Relaxed point defects in FeCo2B (Pnma)

Each is one defect in a periodic cell, named by the atoms that it adds and removes. Nearby atoms may have rearranged, and its site needn't be the most stable one. Unless it was free, the lattice is the bulk crystal's, which may come from another functional.

Ge in place of one Fe atom (B24Co48Fe23Ge, net moment 129.6 μB), relaxed in r2SCAN:
96
Lattice="-5.2559 -6.5226 -4.4399 -5.2559 6.5226 -4.4399 0 0 -13.3196" pbc="T T T"
Fe -7.983 -1.627 -19.431
Co -9.559 0.325 -19.239
Co -6.949 -3.606 -18.478
Co -6.935 0.341 -18.439
Co -6.935 2.92 -18.439
B -8.456 1.631 -18.109
B -7.283 -1.653 -17.404
Ge -5.202 -4.892 -17.228
Fe -5.146 1.631 -17.2
Co -8.803 -0.353 -17.054
Co -6.179 -2.936 -16.233
Co -6.186 -0.352 -16.229
Co -6.186 3.613 -16.229
Fe -7.768 1.631 -16.084
B -4.666 -1.649 -15.881
B -4.666 4.91 -15.881
B -5.834 1.631 -15.179
B -5.83 -4.892 -15.075
Fe -7.974 -1.646 -14.997
Fe -2.728 -1.635 -14.991
Co -9.566 0.339 -14.853
Co -4.303 -3.586 -14.799
Co -4.309 0.341 -14.848
Co -4.309 2.92 -14.848
Co -6.945 -3.595 -13.988
Co -6.94 0.339 -14.011
Co -1.693 0.344 -14.038
Co -6.94 2.923 -14.011
Fe -5.358 -1.619 -13.853
Fe -5.358 4.88 -13.853
B -8.459 1.631 -13.686
B -3.209 1.631 -13.665
B -7.3 -1.633 -12.96
B -2.027 -1.608 -12.964
Fe -5.135 -4.892 -12.755
Fe -5.15 1.631 -12.772
Co -3.547 -2.908 -12.614
Co -8.825 -0.345 -12.641
Co -3.565 -0.336 -12.63
Co -3.565 3.598 -12.63
Co -6.19 -2.916 -11.783
Co -6.195 -0.34 -11.789
Co -0.923 -0.325 -11.793
Co -6.195 3.602 -11.789
Fe -7.78 1.631 -11.655
Fe -2.526 1.631 -11.612
B -4.665 -1.623 -11.446
B -4.665 4.884 -11.446
B -5.838 -4.892 -10.739
B -5.846 1.631 -10.741
Fe -7.995 -1.628 -10.558
Fe -2.718 -1.616 -10.557
Co -4.31 -3.6 -10.413
Co -9.579 0.348 -10.446
Co -4.318 0.339 -10.406
Co -4.318 2.922 -10.406
Co -6.957 -3.601 -9.575
Co -6.95 0.34 -9.572
Co -6.95 2.922 -9.572
Co -1.689 0.334 -9.548
Fe -5.368 -1.628 -9.426
Fe -5.368 4.889 -9.426
B -8.467 1.631 -9.254
B -3.213 1.631 -9.234
B -7.315 -1.608 -8.524
B -2.044 -1.628 -8.52
Fe -5.149 -4.892 -8.371
Fe -5.153 1.631 -8.333
Co -3.569 -2.917 -8.201
Co -8.844 -0.329 -8.193
Co -3.573 -0.341 -8.183
Co -3.573 3.602 -8.183
Co -6.205 -2.915 -7.371
Co -6.201 -0.338 -7.347
Co -0.934 -0.345 -7.343
Co -6.201 3.599 -7.347
Fe -7.773 1.631 -7.203
Fe -2.518 1.631 -7.211
B -4.679 -1.633 -7.027
B -4.679 4.895 -7.027
B -5.876 -4.892 -6.404
B -5.838 1.631 -6.3
Fe -2.739 -1.634 -6.118
Co -4.323 -3.609 -6.007
Co -4.319 0.343 -5.969
Co -4.319 2.918 -5.969
Co -1.701 0.339 -5.135
Fe -5.361 -1.629 -5.008
Fe -5.361 4.891 -5.008
B -3.221 1.631 -4.802
B -2.059 -1.653 -4.084
Co -3.588 -2.933 -3.753
Co -3.578 -0.357 -3.752
Co -3.578 3.618 -3.752
Co -0.949 -0.347 -2.931
Fe -2.548 1.631 -2.784

Ge in place of one Co atom (B24Co47Fe24Ge, net moment 130.5 μB), relaxed in r2SCAN:
96
Lattice="-5.2559 -6.5226 -4.4399 -5.2559 6.5226 -4.4399 0 0 -13.3196" pbc="T T T"
Fe -7.976 -1.689 -19.424
Ge -9.48 0.357 -19.348
Co -6.93 2.937 -18.466
Co -6.942 -3.608 -18.444
Co -6.892 0.367 -18.437
B -8.427 1.713 -17.989
B -7.3 -1.617 -17.392
Fe -5.157 -4.875 -17.247
Fe -5.145 1.628 -17.212
Co -8.849 -0.333 -17.121
Co -6.195 -2.921 -16.227
Co -6.194 -0.345 -16.219
Co -6.237 3.582 -16.219
Fe -7.781 1.602 -16.026
B -4.674 4.77 -15.974
B -4.672 -1.635 -15.897
B -5.923 -4.82 -15.22
B -5.834 1.614 -15.179
Fe -7.993 -1.613 -15.013
Fe -2.732 -1.631 -14.989
Co -9.575 0.336 -14.855
Co -4.319 2.905 -14.859
Co -4.305 -3.657 -14.846
Co -4.312 0.327 -14.843
Co -6.963 -3.581 -14.001
Co -6.935 0.334 -13.995
Co -1.68 0.335 -13.996
Co -6.947 2.91 -14.002
Fe -5.352 -1.645 -13.863
Fe -5.396 4.876 -13.912
B -8.47 1.622 -13.676
B -3.214 1.622 -13.682
B -7.301 -1.621 -12.972
B -2.036 -1.61 -12.949
Fe -5.147 1.633 -12.767
Fe -5.162 -4.852 -12.747
Co -3.554 -2.916 -12.616
Co -8.823 -0.335 -12.624
Co -3.573 -0.339 -12.623
Co -3.575 3.615 -12.641
Co -6.198 -2.904 -11.782
Co -0.905 -0.357 -11.762
Co -6.193 -0.34 -11.785
Co -6.195 3.613 -11.798
Fe -2.554 1.627 -11.652
Fe -7.781 1.633 -11.644
B -4.663 -1.627 -11.451
B -4.674 4.91 -11.476
B -5.839 -4.9 -10.742
B -5.846 1.638 -10.744
Fe -7.98 -1.618 -10.549
Fe -2.735 -1.616 -10.541
Co -4.318 -3.601 -10.404
Co -9.574 0.339 -10.399
Co -4.326 0.352 -10.405
Co -4.326 2.931 -10.414
Co -6.925 -3.605 -9.577
Co -6.934 0.344 -9.562
Co -1.741 0.375 -9.552
Co -6.938 2.926 -9.567
Fe -5.353 -1.625 -9.422
Fe -5.356 4.898 -9.433
B -8.463 1.623 -9.254
B -3.237 1.654 -9.222
B -7.287 -1.637 -8.525
B -2.047 -1.621 -8.523
Fe -5.149 -4.898 -8.334
Fe -5.153 1.637 -8.32
Co -3.565 -2.919 -8.189
Co -8.812 -0.367 -8.166
Co -3.583 -0.343 -8.18
Co -3.573 3.617 -8.186
Co -0.943 -0.33 -7.363
Co -6.179 3.624 -7.35
Co -6.188 -2.927 -7.35
Co -6.194 -0.35 -7.34
Fe -7.696 1.669 -7.288
Fe -2.523 1.634 -7.207
B -4.667 -1.64 -7.004
B -4.66 4.908 -6.998
B -5.836 -4.896 -6.303
B -5.825 1.634 -6.288
Fe -2.726 -1.63 -6.116
Co -4.313 -3.599 -5.968
Co -4.307 0.343 -5.964
Co -4.303 2.923 -5.975
Co -1.687 0.338 -5.131
Fe -5.361 -1.626 -4.981
Fe -5.353 4.888 -4.974
B -3.202 1.634 -4.792
B -2.039 -1.628 -4.088
Co -3.533 3.573 -3.765
Co -3.569 -2.916 -3.749
Co -3.567 -0.345 -3.748
Co -0.937 -0.341 -2.907
Fe -2.518 1.618 -2.756

Ge in place of one B atom (B23Co48Fe24Ge, net moment 132.6 μB), relaxed in r2SCAN:
96
Lattice="-5.2559 -6.5226 -4.4399 -5.2559 6.5226 -4.4399 0 0 -13.3196" pbc="T T T"
Fe -8.001 -1.572 -19.44
Co -9.738 0.295 -19.38
Co -6.962 -3.594 -18.476
Co -6.672 0.242 -18.432
Co -6.671 3.021 -18.432
Ge -8.387 1.633 -18.165
B -7.289 -1.606 -17.435
Fe -5.177 -4.89 -17.22
Co -8.818 -0.387 -17.064
Fe -5.094 1.632 -17.146
Co -6.279 -2.906 -16.263
Co -6.2 -0.349 -16.178
Co -6.199 3.613 -16.179
B -4.694 -1.642 -15.914
Fe -7.779 1.632 -15.894
B -4.694 4.906 -15.914
B -5.925 -4.89 -15.209
B -5.809 1.632 -15.136
Fe -2.746 -1.688 -14.999
Fe -8 -1.615 -14.983
Co -4.483 -3.553 -14.94
Co -9.591 0.34 -14.844
Co -4.294 0.334 -14.848
Co -4.294 2.929 -14.847
Co -6.98 -3.589 -14.017
Co -6.937 0.34 -13.969
Co -1.705 0.335 -14.036
Co -6.937 2.924 -13.969
Fe -5.364 -1.622 -13.86
Fe -5.364 4.886 -13.86
B -8.478 1.632 -13.659
B -3.215 1.631 -13.678
B -2.033 -1.652 -12.994
B -7.303 -1.624 -12.96
Fe -5.277 -4.89 -12.771
Fe -5.143 1.632 -12.766
Co -3.563 -2.871 -12.624
Co -8.829 -0.336 -12.626
Co -3.567 -0.341 -12.63
Co -3.566 3.605 -12.63
Co -6.209 -2.907 -11.783
Co -1.022 -0.352 -11.823
Co -6.193 -0.339 -11.776
Co -6.193 3.603 -11.776
Fe -2.563 1.632 -11.656
Fe -7.774 1.632 -11.644
B -4.673 -1.631 -11.46
B -4.673 4.895 -11.46
B -5.854 -4.891 -10.727
B -5.838 1.632 -10.746
Fe -7.979 -1.613 -10.548
Fe -2.744 -1.644 -10.544
Co -4.335 -3.598 -10.404
Co -4.319 0.341 -10.409
Co -9.564 0.358 -10.423
Co -4.319 2.923 -10.409
Co -6.943 -3.595 -9.565
Co -1.724 0.33 -9.577
Co -6.937 0.35 -9.569
Co -6.937 2.914 -9.569
Fe -5.357 -1.623 -9.428
Fe -5.357 4.888 -9.427
B -8.474 1.632 -9.226
B -3.222 1.632 -9.235
B -7.287 -1.618 -8.521
B -2.047 -1.634 -8.521
Fe -5.158 -4.891 -8.332
Fe -5.14 1.632 -8.344
Co -3.573 -2.922 -8.186
Co -8.81 -0.32 -8.198
Co -3.571 -0.349 -8.186
Co -3.571 3.613 -8.186
Co -6.158 -0.339 -7.371
Co -6.158 3.603 -7.371
Co -6.194 -2.911 -7.348
Co -0.954 -0.351 -7.344
Fe -7.723 1.633 -7.257
Fe -2.524 1.632 -7.212
B -4.658 -1.635 -6.998
B -4.658 4.899 -6.998
B -5.845 -4.89 -6.313
B -5.789 1.632 -6.314
Fe -2.723 -1.645 -6.108
Co -4.308 -3.616 -5.983
Co -4.268 0.333 -5.969
Co -4.268 2.931 -5.969
Co -1.687 0.337 -5.125
Fe -5.316 -1.687 -4.966
Fe -5.316 4.951 -4.966
B -3.199 1.632 -4.796
B -2.031 -1.64 -4.081
Co -3.554 -2.939 -3.758
Co -3.558 -0.359 -3.747
Co -3.559 3.623 -3.747
Co -0.938 -0.348 -2.908
Fe -2.517 1.632 -2.777
